Relaxed crystal structures

YRu2CP (Cmcm), relaxed in r2SCAN+rVV10:
{"group": "Cmcm", "cell": {"a": 3.763, "b": 10.953, "c": 7.013}, "sites": [["Y", "4c", 0, 0.4559, 0.25], ["Ru", "8f", 0, 0.1656, 0.0535], ["C", "4a", 0, 0, 0], ["P", "4c", 0, 0.7313, 0.25]]}

LaYbSe3 (Cmcm), relaxed in r2SCAN+rVV10:
{"group": "Cmcm", "cell": {"a": 4.095, "b": 13.018, "c": 10.036}, "sites": [["La", "4c", 0, 0.2524, 0.25], ["Yb", "4a", 0, 0, 0], ["Se", "4c", 0, 0.9178, 0.25], ["Se", "8f", 0, 0.3562, 0.5634]]}

CeYbSe3 (Cmcm), relaxed in r2SCAN+rVV10:
{"group": "Cmcm", "cell": {"a": 4.036, "b": 13.162, "c": 9.84}, "sites": [["Ce", "4c", 0, 0.251, 0.25], ["Yb", "4a", 0, 0, 0], ["Se", "4c", 0, 0.9082, 0.25], ["Se", "8f", 0, 0.3549, 0.5663]]}

LaYbS3 (Cmcm), relaxed in r2SCAN+rVV10:
{"group": "Cmcm", "cell": {"a": 3.94, "b": 12.542, "c": 9.561}, "sites": [["La", "4c", 0, 0.2535, 0.25], ["Yb", "4a", 0, 0, 0], ["S", "4c", 0, 0.9176, 0.25], ["S", "8f", 0, 0.3581, 0.5632]]}

CeRu2CP (Cmcm), relaxed in r2SCAN+rVV10:
{"group": "Cmcm", "cell": {"a": 3.861, "b": 11.004, "c": 7.051}, "sites": [["Ce", "4c", 0, 0.4508, 0.25], ["Ru", "8f", 0, 0.1664, 0.0535], ["C", "4a", 0, 0, 0], ["P", "4c", 0, 0.728, 0.25]]}
